Relaxed structures: amorphous SiO2/HfO2 with an oxide layer of 75% Mg and 25% In

Each slab has the added oxide between SiO2 below and HfO2 above. Learned potentials melted, quenched and relaxed it. DFT then relaxed only its middle, for up to 12 steps.

A slab (Hf24In2Mg6O105Si24), relaxed in r2SCAN:
161
Lattice="10.5 0 0 0 10.5 0 0 0 28" pbc="T T F"
O 4.412 6.795 5.1
O 7.144 5.593 5.201
O 6.762 8.245 5.239
O 9.366 8.758 5.248
O 7.743 0.365 5.434
O 1.712 7.989 5.43
O 1.966 5.513 5.636
Si 6.051 6.814 5.615
O 9.973 4.476 5.682
Si 2.872 6.86 5.821
Si 7.913 9.271 5.829
O 7.751 3.126 5.979
Si 8.308 4.665 6.005
O 5.55 1.588 6.11
Si 0.274 8.526 6.068
Si 7.18 1.645 6.309
Si 0.908 4.649 6.542
O 0.64 10.018 6.559
O 3.124 0.401 6.66
O 1.903 3.441 7.065
Si 4.538 0.977 7.228
O 5.881 6.712 7.227
O 10.245 7.582 7.268
O 8.402 5.485 7.402
O 3.268 7.054 7.398
Si 1.796 0.036 7.53
O 7.734 9.245 7.477
O 4.245 4.676 7.603
O 7.498 1.3 7.887
O 0.429 5.288 7.974
Si 4.544 6.226 7.985
Si 3.195 3.532 8.077
Si 9.655 6.299 8.053
O 5.365 10.351 8.078
O 4.045 2.17 8.185
O 1.057 1.199 8.425
Si 6.973 10.341 8.436
O 2.264 9.379 8.576
O 9.263 6.809 9.535
O 2.899 3.952 9.588
O 4.415 6.266 9.6
O 7.069 9.882 9.939
Si 0.8 1.265 10.022
Si 2.492 9.341 10.164
Si 3.703 5.06 10.499
O 9.818 0.932 10.647
O 1.507 8.126 10.56
O 1.913 0.29 10.748
O 0.909 2.641 10.91
O 3.908 9.391 10.903
O 2.29 5.641 11.147
Si 9.122 7.085 11.12
Mg 5.857 9.186 11.247
O 4.711 4.485 11.524
O 7.687 6.53 11.598
Mg 0.67 4.388 11.74
O 10.487 6.277 11.725
Si 1.518 6.962 11.653
O 9.358 8.508 11.849
Si 10.05 2.017 11.888
O 9.257 3.399 12.039
In 3.638 0.551 12.447
O 5.734 0.21 12.544
O 5.412 7.556 12.648
O 3.295 2.495 12.984
Si 6.744 6.639 12.986
O 2.186 7.463 12.98
Mg 5.237 3.682 13.13
O 0.164 1.445 13.235
O 8.249 0.207 13.536
O 6.666 5.113 13.525
Mg 8.035 3.657 13.582
O 1.404 4.476 13.572
Si 6.686 0.699 13.798
O 6.59 2.337 13.777
Hf 9.06 8.873 13.764
O 7.61 7.583 14.007
Si 2.519 3.414 14.075
Hf 3.717 8.03 14.056
O 3.43 9.905 14.055
O 3.925 4.216 14.612
O 10.306 7.276 14.696
O 9.445 3.425 14.927
O 0.117 9.765 14.916
Mg 10.479 5.187 14.992
Hf 10.164 1.596 15.25
O 4.685 6.697 15.233
O 6.341 10.444 15.18
O 1.843 2.689 15.349
Si 0.733 8.364 15.531
O 2.284 7.88 15.575
Si 4.255 5.289 15.804
O 8.641 1.097 16.513
O 2.978 5.181 16.822
O 5.453 4.905 16.864
O 0.433 5.079 16.943
O 8.239 8.559 16.898
O 8.092 5.225 17.03
O 0.525 1.749 17.107
O 0.448 8.29 17.114
Hf 6.986 10.285 17.095
O 5.936 1.657 17.226
O 5.686 8.567 17.201
Hf 1.635 3.432 17.342
In 7.041 3.405 17.396
Hf 7.104 6.954 17.433
Mg 1.729 6.774 17.527
O 3.396 10.443 18.236
O 3.322 3.179 18.39
Hf 9.664 1.387 18.585
O 8.676 3.212 18.631
Hf 9.627 5.143 18.599
O 3.356 6.983 18.608
Hf 9.663 8.66 18.615
Hf 4.54 1.518 18.663
Hf 4.362 5.134 18.704
Hf 4.342 8.767 18.651
O 8.389 10.334 18.714
O 8.484 6.923 18.869
O 5.846 6.604 19.031
O 0.629 3.502 19.077
O 5.736 3.488 19.138
O 0.495 6.723 19.118
O 0.402 10.299 19.128
O 5.79 10.33 19.109
O 4.601 1.586 20.749
O 9.854 1.585 20.725
O 4.6 5.085 20.748
O 9.853 5.083 20.725
O 4.599 8.584 20.749
O 9.853 8.584 20.725
O 1.882 1.578 20.934
O 7.127 1.587 20.933
O 1.881 5.08 20.932
O 7.127 5.085 20.933
O 1.882 8.58 20.935
O 7.125 8.585 20.935
Hf 0.768 3.329 21.21
Hf 6.012 3.335 21.231
Hf 0.767 6.83 21.21
Hf 6.012 6.834 21.23
Hf 0.768 10.329 21.213
Hf 6.012 10.336 21.23
Hf 3.348 1.578 22.332
Hf 8.604 1.584 22.313
Hf 3.347 5.079 22.33
Hf 8.604 5.083 22.312
Hf 3.348 8.579 22.332
Hf 8.603 8.584 22.313
O 2.2 3.329 22.748
O 4.643 3.333 22.706
O 7.458 3.336 22.749
O 9.898 3.331 22.681
O 2.2 6.829 22.748
O 4.643 6.83 22.705
O 7.458 6.834 22.747
O 9.897 6.834 22.68
O 4.643 10.333 22.705
O 7.456 10.337 22.748
O 9.895 10.334 22.681
O 2.199 10.329 22.753

A slab (Hf24In2Mg6O105Si24), relaxed in r2SCAN:
161
Lattice="10.5 0 0 0 10.5 0 0 0 28" pbc="T T F"
O 4.008 6.889 5.186
O 0.987 2.714 5.323
O 1.86 5.415 5.312
O 1.375 8.033 5.369
O 0.278 0.039 5.516
O 5.607 4.732 5.556
O 6.736 7.254 5.57
O 9.162 8.438 5.723
Si 2.464 6.873 5.782
O 5.872 1.86 5.907
Si 0.933 4.253 5.945
Si 5.41 6.345 5.88
Si 0.179 8.973 6.022
O 9.908 4.815 6.051
Si 1.073 1.298 6.175
O 6.916 9.828 6.169
O 2.594 0.757 6.396
Si 6.163 3.413 6.373
O 7.766 3.491 6.392
Si 7.649 8.38 6.361
Si 6.219 0.589 6.904
Si 8.824 4.387 7.191
O 2.664 7.051 7.402
O 1.383 4.031 7.474
O 5.21 6.527 7.478
O 4.829 0.07 7.6
O 0.377 8.959 7.621
O 0.527 1.597 7.705
Si 3.307 0.58 7.851
O 5.564 3.476 7.874
O 8.032 5.595 7.871
O 7.292 1.156 8.016
O 7.77 8.082 7.971
Si 3.836 6.4 8.329
O 9.531 3.603 8.431
O 3.392 2.081 8.474
Si 0.557 3.048 8.453
O 3.46 4.846 8.452
Si 4.21 3.451 8.737
O 2.446 10.055 8.814
Si 7.963 6.816 8.947
Si 0.71 9.769 8.963
O 9.645 0.008 9.254
Si 8.052 0.518 9.392
O 4.064 6.988 9.812
O 1.162 3.065 9.911
O 6.706 6.446 9.88
O 9.208 7.09 9.967
O 6.992 9.949 10.045
O 4.772 3.414 10.237
O 0.831 8.734 10.182
O 8.078 1.697 10.526
Si 5.408 6.82 10.745
Si 10.273 7.834 10.987
Si 5.936 9.831 11.329
O 4.637 0.216 11.382
Si 0.946 2.956 11.532
O 5.609 8.205 11.494
O 9.736 3.351 11.621
Si 5.298 3.871 11.665
O 5.114 5.536 11.737
Si 8.265 2.613 11.808
O 0.582 6.684 11.761
O 6.956 3.677 11.888
O 1.519 1.607 12.06
O 9.566 8.819 12.069
O 1.443 4.301 12.277
Mg 10.111 5.134 12.451
Mg 2.303 6.008 12.465
Mg 3.348 1.111 12.585
O 6.863 10.129 12.652
O 4.448 3.069 12.752
O 8.298 2.181 13.358
Si 9.652 9.018 13.68
O 8.775 5.316 13.816
O 3.432 5.947 14.005
Mg 7.284 3.977 14.073
Si 6.783 9.495 14.126
O 9.891 0.009 14.214
Mg 3.734 3.924 14.333
O 8.142 8.556 14.257
O 3.046 0.343 14.412
O 10.449 7.786 14.374
O 5.458 8.611 14.381
O 5.571 4.484 14.997
Hf 4.92 6.582 15.131
O 6.979 0.253 15.169
Hf 8.761 1.379 15.21
O 2.109 3.329 15.158
Hf 9.038 6.649 15.24
Mg 4.029 9.554 15.433
O 6.995 6.668 15.55
O 7.725 3.077 15.755
In 1.827 0.83 16.004
O 10.26 2.183 16.445
O 10.159 5.4 16.472
O 4.096 7.834 16.463
Hf 1.147 3.819 16.714
O 0.785 9.634 16.696
O 5.178 2.194 16.858
Hf 6.333 3.874 17.048
O 5.202 5.699 17.084
O 8.691 0.296 17.211
O 8.745 7.646 17.249
O 3.491 10.491 17.212
In 6.588 0.62 17.398
O 6.143 9.127 17.416
Hf 6.739 7.209 17.488
O 2.134 2.239 17.699
O 2.318 5 17.709
Hf 10.036 9.252 18.022
O 7.636 5.366 18.061
O 7.489 2.438 18.257
Hf 9.403 2.031 18.444
Hf 9.555 5.783 18.419
Hf 4.169 9.008 18.396
Hf 3.956 2.033 18.453
Hf 3.762 5.913 18.58
O 10.325 3.88 18.778
O 2.846 7.614 18.812
O 4.933 3.839 18.875
O 0.009 0.45 19.039
O 0.028 7.436 18.992
O 5.161 0.439 19.053
O 5.416 7.326 19.051
O 4.032 2.153 20.64
O 9.282 2.157 20.629
O 4.032 5.652 20.64
O 9.286 5.659 20.626
O 4.028 9.16 20.641
O 9.282 9.167 20.626
O 1.314 2.158 20.831
O 6.56 2.155 20.834
O 1.314 5.655 20.828
O 6.56 5.658 20.826
O 1.311 9.159 20.833
O 6.558 9.158 20.827
Hf 0.197 0.409 21.114
Hf 5.443 0.406 21.123
Hf 0.199 3.905 21.111
Hf 5.446 3.905 21.12
Hf 0.201 7.407 21.109
Hf 5.445 7.407 21.121
Hf 2.783 2.154 22.226
Hf 8.037 2.155 22.216
Hf 2.782 5.652 22.224
Hf 8.036 5.658 22.211
Hf 2.781 9.156 22.227
Hf 8.035 9.158 22.212
O 1.636 0.407 22.647
O 4.079 0.405 22.602
O 6.889 0.404 22.645
O 9.331 0.409 22.589
O 1.635 3.907 22.647
O 4.08 3.902 22.596
O 6.89 3.91 22.642
O 9.33 3.908 22.582
O 1.638 7.404 22.642
O 4.08 7.405 22.596
O 6.891 7.408 22.64
O 9.333 7.41 22.579

A slab (Hf24In2Mg6O105Si24), relaxed in r2SCAN:
161
Lattice="10.5 0 0 0 10.5 0 0 0 28" pbc="T T F"
O 7.545 0.778 5.095
O 10.329 0.141 5.211
O 1.851 8.677 5.323
O 4.796 1.503 5.439
O 2.401 5.958 5.541
O 2.276 0.732 5.589
O 6.737 3.185 5.607
Si 8.825 0.057 5.823
O 4.416 7.71 5.824
O 8.548 8.969 5.818
Si 6.364 1.635 5.852
Si 1.202 10.078 5.916
O 6.147 5.694 6.019
Si 2.773 7.508 5.976
O 2.776 3.269 6.099
Si 3.366 1.736 6.206
Si 2.027 4.667 6.509
O 0.393 4.509 6.555
Si 6.69 4.343 6.719
O 9.346 6.672 6.76
Si 5.548 6.995 6.78
Si 8.456 7.984 7.084
O 8.212 4.478 7.262
O 6.854 7.806 7.292
O 8.913 0.657 7.355
O 6.475 1.238 7.434
Si 9.656 5.201 7.37
O 0.888 9.844 7.507
O 2.497 7.604 7.576
O 3.584 1.217 7.721
O 5.593 3.934 7.862
O 2.55 5.073 7.997
O 4.798 6.534 8.141
Si 7.773 1.135 8.418
O 9.142 8.653 8.389
Si 3.217 6.475 8.487
Si 0.05 9.358 8.809
O 10.115 5.268 8.918
Si 4.092 1.124 9.246
O 8.204 2.333 9.445
O 7.356 10.389 9.421
Si 5.351 3.915 9.481
O 4.772 10.203 9.499
O 10.366 0.203 9.722
O 5.194 2.26 9.796
O 0.851 8.328 9.755
O 3.881 4.288 10.08
O 3.11 6.697 10.064
O 2.805 1.194 10.248
O 6.46 4.74 10.219
Si 6.129 9.829 10.406
Si 10.386 5.146 10.499
O 1.419 4.756 10.802
O 5.798 8.326 10.827
Si 8.482 2.627 11.036
Si 2.956 5.276 10.959
O 9.364 4.021 11.114
O 9.949 6.574 11.153
Si 10.273 0.2 11.325
Si 0.433 7.884 11.284
Mg 3.887 8.184 11.342
O 6.251 0.238 11.745
Si 2.677 0.836 11.829
O 9.188 1.33 11.756
Mg 7.329 5.122 11.837
O 10.05 9.175 11.835
O 1.811 7.539 11.998
O 7.293 3.057 12.054
O 1.06 0.787 12.164
In 5.512 1.978 12.296
O 3.341 9.932 12.251
O 3.494 5.624 12.4
O 3.415 2.031 12.673
O 0.473 5.612 13.614
O 7.207 5.432 13.753
Hf 2.203 6.511 13.87
Mg 10.339 1.294 14.192
O 5.461 2.782 14.225
O 1.454 8.545 14.215
Mg 3.112 9.544 14.204
O 1.345 2.473 14.547
O 9.043 2.802 14.514
O 4.01 7.751 14.464
O 8.916 7.42 14.632
Hf 3.32 2.74 14.806
Hf 7.26 3.546 14.899
In 0.164 4.156 14.94
O 2.884 4.771 14.874
Si 7.694 6.465 14.963
O 3.239 0.658 15.388
O 9.947 10.282 15.359
O 6.452 7.372 15.492
Hf 0.049 8.202 15.498
Si 4.874 7.617 15.833
O 1.525 6.697 15.942
O 8.141 5.216 15.985
O 3.807 3.392 16.7
O 4.62 9.01 16.706
O 6.948 3.114 16.751
O 0.886 4.199 16.894
O 4.417 6.466 16.883
Hf 2.662 5.302 16.962
O 1.147 9.362 17.005
Hf 2.909 0.041 17.32
Hf 9.783 0.126 17.336
O 7.922 9.862 17.273
O 9.83 7.557 17.449
Mg 6.024 10.239 17.535
O 9.595 1.996 17.693
O 4.611 1.008 18.041
O 1.627 1.341 17.962
Hf 7.775 4.509 18.04
O 7.349 6.403 18.227
Hf 4.461 2.925 18.526
Hf 0.636 3.029 18.488
O 2.393 6.621 18.53
Hf 1.019 8.002 18.568
Hf 8.004 8.2 18.555
Mg 4.276 7.808 18.69
O 2.671 3.917 18.934
O 6.03 4.062 19.015
O 9.549 4.28 19.021
O 6.136 8.974 19.009
O 2.724 9.251 18.98
O 9.768 9.415 19.082
O 0.879 2.81 20.681
O 4.381 2.81 20.679
O 7.883 2.812 20.677
O 0.873 8.062 20.674
O 4.382 8.06 20.674
O 7.892 8.062 20.674
O 0.88 0.089 20.868
O 4.381 0.085 20.87
O 7.883 0.089 20.865
O 0.878 5.336 20.87
O 4.379 5.335 20.871
O 7.88 5.338 20.866
Hf 2.627 4.221 21.164
Hf 6.13 4.222 21.161
Hf 9.628 4.219 21.162
Hf 2.628 9.475 21.157
Hf 6.133 9.473 21.155
Hf 9.631 9.47 21.159
Hf 0.88 1.555 22.263
Hf 4.381 1.557 22.261
Hf 7.883 1.555 22.259
Hf 0.877 6.809 22.258
Hf 4.38 6.808 22.257
Hf 7.882 6.808 22.257
O 6.132 2.85 22.632
O 9.626 2.848 22.635
O 2.63 2.85 22.636
O 2.626 8.101 22.625
O 6.133 8.1 22.625
O 9.631 8.099 22.637
O 2.63 0.409 22.685
O 6.132 0.408 22.684
O 9.63 0.405 22.686
O 2.629 5.661 22.686
O 6.13 5.66 22.684
O 9.627 5.656 22.686

A slab (Hf24In2Mg6O105Si24), relaxed in r2SCAN:
161
Lattice="10.5 0 0 0 10.5 0 0 0 28" pbc="T T F"
O 6.318 6.711 5.135
O 3.939 5.173 5.158
O 8.316 8.392 5.314
O 1.421 1.264 5.389
O 9.181 1.003 5.455
O 1.202 4.577 5.453
O 3.978 0.631 5.59
O 5.67 9.144 5.622
O 0.269 9.429 5.59
O 8.992 4.563 5.652
O 10.44 6.802 5.661
O 6.534 1.057 5.814
Si 5.37 5.598 5.827
Si 6.825 8.054 5.896
Si 0.126 0.5 5.973
O 6.305 4.277 5.983
Si 2.709 4.539 6.046
Si 9.786 8.22 6.02
Si 10.389 5.257 6.134
Si 5.329 0.082 6.264
Si 2.78 1.459 6.258
O 3.137 3.019 6.343
Si 7.97 1.132 6.537
Si 7.769 4.099 6.641
O 8.038 2.604 7.172
O 4.993 6.322 7.227
O 2.613 5.385 7.43
O 7.034 8.044 7.525
O 0.086 0.824 7.585
O 9.595 8.329 7.635
O 8.042 10.459 7.648
O 2.591 0.856 7.759
O 10.423 5.112 7.769
O 5.168 0.045 7.887
O 7.86 4.992 7.991
Si 8.206 8.943 8.214
Si 3.793 6.082 8.271
Si 1.27 0.757 8.686
Si 9.235 4.966 8.861
O 3.339 7.372 8.995
O 4.007 2.342 9.15
Si 4.742 0.857 9.276
O 4.364 4.959 9.358
O 1.299 9.95 9.597
O 9.938 3.743 9.692
O 8.164 9.119 9.795
O 1.2 1.858 9.858
O 9 6.077 9.991
Mg 2.75 8.712 10.014
O 6.069 1.291 10.141
Si 3.833 3.654 10.094
O 3.829 10.431 10.264
Si 0.753 3.294 10.484
O 2.254 3.974 10.529
In 2.102 0.418 11.444
O 4.757 3.234 11.442
Si 8.361 9.127 11.395
Si 6.095 2.158 11.514
Si 9.116 6.396 11.577
O 0.168 6.91 11.779
O 9.918 9.474 11.794
O 7.543 2.659 11.898
O 0.215 2.933 11.94
O 8.101 7.617 11.881
O 2.022 8.887 11.932
O 7.303 10.102 12.111
Si 0.513 8.375 12.436
O 8.706 5.226 12.58
O 5.535 1.348 12.88
O 2.37 1.855 12.9
Si 0.914 2.542 13.383
Si 6.403 10.46 13.441
Mg 4.094 2.718 13.504
O 6.193 5.154 13.613
In 8.513 2.221 13.67
O 10.426 1.32 13.863
Si 7.743 5.333 13.938
O 5.31 9.435 13.861
O 0.459 8.349 13.999
O 0.893 3.856 14.223
O 7.529 0.522 14.507
Mg 1.914 5.422 14.54
Mg 3.617 8.874 14.462
O 3.503 4.069 14.727
O 8.104 6.71 14.721
O 8.241 3.939 14.755
Mg 4.782 5.578 14.763
O 3.262 6.971 14.772
Mg 0.37 10.06 14.865
O 2.312 10.177 15.114
O 9.71 9.455 16.367
O 4.27 1.981 16.536
O 1.787 5.472 16.514
O 9.46 1.994 16.578
O 1.751 2.068 16.574
O 6.961 2.068 16.609
O 6.936 5.405 16.612
O 4.081 8.957 16.623
O 7.079 8.976 16.585
O 4.339 5.513 16.708
O 9.482 5.476 16.705
Hf 8.072 7.108 16.692
Hf 8.055 0.31 16.805
Hf 2.967 0.413 16.836
Hf 2.964 3.698 16.826
Hf 8.178 3.732 16.924
Hf 3.077 7.129 16.879
O 1.379 7.523 17.892
O 1.397 0.11 18.09
Hf 0.305 2.041 18.071
Hf 5.58 2.009 18.131
Hf 0.345 5.54 18.077
Hf 5.588 8.989 18.101
Hf 5.653 5.45 18.222
Hf 0.065 9.075 18.152
O 6.668 0.241 18.317
O 1.438 3.798 18.308
O 6.661 7.229 18.299
O 4.159 3.71 18.542
O 6.739 3.726 18.467
O 9.369 7.355 18.486
O 4.173 0.264 18.569
O 9.324 0.279 18.58
O 9.448 3.723 18.576
O 4.145 7.237 18.611
O 0.045 2.006 20.243
O 5.296 2.007 20.245
O 0.046 5.516 20.241
O 5.296 5.512 20.245
O 0.047 9.013 20.242
O 5.296 9.013 20.245
O 2.768 2.016 20.438
O 8.018 2.017 20.438
O 2.769 5.516 20.439
O 8.017 5.516 20.437
O 2.768 9.015 20.438
O 8.02 9.014 20.438
Hf 3.884 0.266 20.728
Hf 9.134 0.266 20.726
Hf 3.883 3.766 20.731
Hf 9.131 3.767 20.728
Hf 3.883 7.267 20.728
Hf 9.134 7.266 20.726
Hf 1.298 2.013 21.827
Hf 6.548 2.013 21.829
Hf 1.297 5.515 21.827
Hf 6.548 5.515 21.829
Hf 1.298 9.014 21.827
Hf 6.55 9.014 21.828
O 0.004 0.265 22.199
O 5.256 0.266 22.201
O 0.005 3.767 22.197
O 5.255 3.765 22.202
O 0.004 7.267 22.199
O 5.255 7.269 22.201
O 2.445 0.265 22.252
O 7.696 0.265 22.251
O 2.446 3.765 22.255
O 7.696 3.767 22.255
O 2.446 7.265 22.253
O 7.697 7.263 22.253

A slab (Hf24In2Mg6O105Si24), relaxed in r2SCAN:
161
Lattice="10.5 0 0 0 10.5 0 0 0 29" pbc="T T F"
O 1.486 5.811 5.499
O 1.448 0.438 5.792
O 2.027 2.975 5.755
O 0.643 8.482 5.855
O 9.312 0.175 6.173
O 3.98 1.221 6.17
Si 1.259 4.335 6.212
O 6.756 0.891 6.335
O 10.128 4.132 6.251
Si 1.515 7.2 6.408
O 5.111 9.277 6.416
Si 0.287 9.986 6.415
Si 2.407 1.551 6.488
O 3.102 7.544 6.621
Si 5.26 0.381 6.741
Si 8.188 0.898 7.148
Si 4.492 8.036 7.299
O 7.865 5.227 7.428
O 8.543 2.497 7.474
Si 9.067 4.085 7.507
O 5.612 6.841 7.495
O 1.867 4.511 7.715
O 0.76 6.857 7.814
O 0.387 9.993 8.038
O 2.063 1.444 8.119
O 5.217 0.581 8.341
Si 6.961 6.324 8.294
O 8.077 10.421 8.493
Si 0.943 5.465 8.635
O 7.754 7.709 8.726
O 10.018 4.666 8.758
O 4.125 8.691 8.756
Si 0.948 0.635 9.039
Si 4.861 9.972 9.449
Si 7.782 9.158 9.481
O 10.284 1.726 9.63
O 6.685 5.31 9.581
O 7.501 2.427 9.783
O 1.675 5.646 10.042
O 6.263 9.361 9.988
O 1.691 10.414 10.25
Si 7.071 3.95 10.394
Si 9.016 2.42 10.471
O 8.841 9.13 10.629
O 4.318 0.003 10.911
O 8.624 3.986 11.044
O 5.703 3.659 11.219
O 1.412 7.931 11.221
Si 2.016 6.421 11.402
Si 1.482 9.489 11.536
O 3.599 6.455 11.738
O 9.154 1.67 11.926
O 0.15 10.008 12.313
Mg 9.1 8.647 12.387
Si 4.008 0.277 12.507
O 4.052 1.924 12.543
Si 5.042 3.234 12.631
O 1.217 5.705 12.617
O 2.653 9.795 12.618
Si 10.475 1.096 12.785
O 1.297 1.934 12.796
O 9.271 6.767 13.021
O 3.914 4.32 13.204
O 5.92 5.927 13.225
Si 4.324 5.98 13.158
Mg 8.088 2.147 13.712
O 6.239 3 13.656
Si 0.194 6.415 13.68
O 7.727 8.817 13.771
Mg 7.454 6.894 13.874
O 4.505 10.362 14.009
Mg 2.427 2.93 14.066
O 9.703 0.966 14.171
O 0.834 7.821 14.203
O 3.655 6.823 14.345
O 7.109 0.774 14.578
In 2.87 8.654 14.708
O 8.751 3.575 14.829
Mg 6.815 4.364 15.014
O 0.112 5.471 14.991
Si 7.507 9.773 15.049
O 0.817 3.033 15.539
O 3.593 2.453 15.613
Si 10.049 4.091 15.624
O 7.59 6.048 15.591
Hf 5.463 1.294 15.757
Mg 10.414 8.53 15.775
O 1.491 9.823 15.818
In 0.197 0.999 15.939
O 8.849 9.695 16.02
O 6.287 9.5 16.08
O 6.37 3.013 16.329
O 3.012 8.037 16.968
O 9.515 4.35 17.203
O 4.249 0.636 17.286
O 9.836 7.506 17.285
O 4.152 4.673 17.398
O 6.757 0.975 17.549
O 9.417 1.462 17.498
Hf 2.757 2.999 17.452
O 1.635 4.687 17.513
Hf 8.129 6.266 17.467
O 1.645 1.218 17.571
Hf 2.708 9.902 17.791
Hf 7.736 2.769 17.92
Hf 2.916 6.24 17.919
O 6.995 7.669 18.029
Hf 7.499 9.543 17.989
O 7.023 4.766 18.249
O 1.017 9.674 18.876
Hf 5.252 0.89 19.14
Hf 0.106 1.218 19.113
Hf 5.239 4.408 19.113
Hf 0.149 4.613 19.07
O 3.857 2.793 19.225
O 1.294 6.491 19.166
Hf 10.405 8.006 19.15
O 1.185 2.908 19.264
O 6.373 2.654 19.397
O 9.067 9.686 19.383
O 9.148 2.881 19.532
O 4.01 6.1 19.519
O 9.19 6.198 19.462
O 6.371 9.883 19.505
O 3.627 10.049 19.526
O 4.994 1.038 21.195
O 10.241 1.048 21.183
O 4.998 4.541 21.193
O 10.242 4.545 21.187
O 4.998 8.033 21.198
O 10.245 8.042 21.188
O 2.467 1.033 21.379
O 7.713 1.048 21.387
O 2.467 4.533 21.381
O 7.715 4.55 21.392
O 2.471 8.032 21.386
O 7.716 8.045 21.39
Hf 3.583 2.785 21.673
Hf 8.829 2.798 21.672
Hf 3.585 6.281 21.676
Hf 8.831 6.297 21.676
Hf 3.584 9.784 21.678
Hf 8.828 9.797 21.67
Hf 0.993 1.036 22.767
Hf 6.245 1.043 22.781
Hf 0.995 4.534 22.771
Hf 6.244 4.543 22.783
Hf 0.996 8.034 22.772
Hf 6.246 8.041 22.785
O 4.951 2.793 23.15
O 10.201 2.793 23.143
O 10.199 6.292 23.149
O 10.198 9.797 23.142
O 2.143 2.782 23.194
O 7.394 2.794 23.203
O 2.14 6.281 23.195
O 4.948 6.285 23.158
O 7.393 6.297 23.209
O 2.139 9.783 23.195
O 4.947 9.79 23.157
O 7.39 9.795 23.2

A slab (Hf24In2Mg6O105Si24), relaxed in r2SCAN:
161
Lattice="10.5 0 0 0 10.5 0 0 0 29" pbc="T T F"
O 3.78 10.468 5.497
O 1.109 0.936 5.576
O 9.047 0.356 5.787
O 6.567 9.819 5.756
O 8.426 7.992 5.915
Si 2.573 0.771 6.257
Si 8.095 9.594 6.288
Si 10.237 1.318 6.411
O 10.096 2.97 6.421
O 6.473 6.124 6.413
Si 5.128 10.182 6.421
O 3.135 2.263 6.595
O 8.878 5.301 6.66
Si 7.968 6.648 6.77
O 5.051 3.951 6.941
O 5.435 1.147 7.103
O 4.681 8.892 7.307
Si 4.541 2.48 7.392
Si 9.962 4.317 7.384
Si 5.628 5.337 7.564
O 0.673 5.413 7.663
O 2.347 10.496 7.693
O 8.275 9.634 7.901
O 10.433 0.871 7.966
O 2.32 7.533 8.082
O 4.578 6.407 8.171
O 7.896 7.128 8.339
Si 3.906 7.888 8.32
O 10.276 7.886 8.544
Si 0.96 6.769 8.557
Si 1.273 0.52 8.797
O 9.624 3.639 8.83
O 6.603 4.826 8.762
Si 8.754 8.41 8.853
O 4.354 2.448 8.998
O 1.836 2.066 9.207
O 4.298 8.363 9.817
Si 3.182 2.871 10.033
Mg 0.289 3.067 10.082
O 1.112 6.485 10.149
O 2.164 4.164 10.3
Si 5.998 4.772 10.321
O 1.418 10.331 10.251
O 8.597 8.526 10.455
O 4.578 4.023 10.786
O 5.832 6.327 10.787
Si 5.126 7.751 11.063
Si 1.353 5.296 11.174
O 7.117 4.046 11.256
O 3.098 1.925 11.413
Si 1.763 0.817 11.578
O 0.474 1.815 11.598
O 0.03 4.502 11.62
O 6.28 8.775 11.572
Si 7.85 8.517 11.891
O 7.987 1.672 12.152
O 4.056 7.636 12.255
Si 7.259 3.088 12.534
O 2.13 5.795 12.49
Mg 4.133 3.469 12.674
O 8.554 9.695 12.736
O 7.966 7.225 12.905
O 2.034 10.48 12.857
In 10.24 3.061 13.078
O 5.845 2.683 13.216
Si 3.273 6.666 13.253
Si 8.373 0.644 13.371
O 8.306 3.722 13.625
O 4.262 5.423 13.725
O 9.697 1.199 14.097
O 2.689 7.619 14.411
Mg 2.494 9.648 14.424
O 7.184 0.605 14.521
O 3.627 2.771 14.52
Si 7.896 7.082 14.534
O 0.966 3.284 14.712
Hf 5.458 1.635 15.101
O 7.026 5.786 15.054
O 9.388 6.698 15.118
O 7.397 8.444 15.233
O 4.001 0.164 15.398
Si 2.386 3.282 15.434
Mg 7.995 3.992 15.547
Hf 5.113 5.186 15.546
Mg 0.048 1.617 15.808
O 6.08 3.403 15.834
O 1.379 10.406 16.14
O 2.99 4.653 16.164
O 4.747 6.986 16.178
Mg 2.78 7.269 16.334
O 0.892 7.797 16.523
Hf 7.587 9.99 16.489
O 9.164 2.885 16.641
Si 10.032 6.915 16.587
O 2.135 2.356 16.774
O 6.24 0.859 16.855
O 9.385 0.33 16.999
Hf 3.091 0.262 17.197
O 10.202 5.538 17.371
O 9.149 8.05 17.447
O 3.531 8.739 17.64
Hf 0.241 9.481 17.693
O 4.984 4.979 17.772
O 4.222 1.768 17.884
In 5.382 7.633 18.01
Hf 3.466 3.628 18.076
O 6.854 9.059 18.106
Hf 8.831 2.275 18.47
O 7.193 3.343 18.732
O 1.808 10.136 18.78
O 7.041 6.59 18.952
O 1.576 7.069 19.046
O 2.038 4.216 19.12
O 7.639 0.831 19.157
Hf 5.761 1.352 19.235
Hf 0.424 5.303 19.251
Hf 6.189 4.863 19.357
Hf 8.287 8.273 19.42
O 9.709 9.689 19.471
Hf 2.765 8.458 19.585
O 9.855 3.492 19.672
O 4.753 3.315 19.787
O 4.335 7.069 19.767
O 4.594 10.325 19.781
O 9.554 6.782 19.865
O 0.717 1.579 21.419
O 5.97 1.579 21.425
O 0.72 5.075 21.417
O 5.969 5.08 21.425
O 0.719 8.576 21.419
O 5.972 8.576 21.423
O 3.444 1.581 21.621
O 8.69 1.58 21.613
O 3.442 5.082 21.619
O 8.692 5.082 21.612
O 3.442 8.583 21.621
O 8.694 8.58 21.613
Hf 4.558 3.333 21.91
Hf 9.806 3.331 21.899
Hf 4.556 6.833 21.911
Hf 9.808 6.831 21.9
Hf 4.558 10.332 21.912
Hf 9.807 10.332 21.901
Hf 1.971 1.58 23.005
Hf 7.224 1.578 23.007
Hf 1.97 5.079 23.006
Hf 7.225 5.081 23.006
Hf 1.969 8.58 23.007
Hf 7.226 8.577 23.007
O 0.677 3.331 23.373
O 3.118 3.331 23.433
O 5.93 3.333 23.382
O 8.371 3.331 23.425
O 0.676 6.831 23.374
O 3.116 6.831 23.434
O 5.93 6.835 23.381
O 8.373 6.829 23.43
O 0.678 10.33 23.374
O 3.117 10.331 23.436
O 5.932 10.33 23.382
O 8.373 10.329 23.428
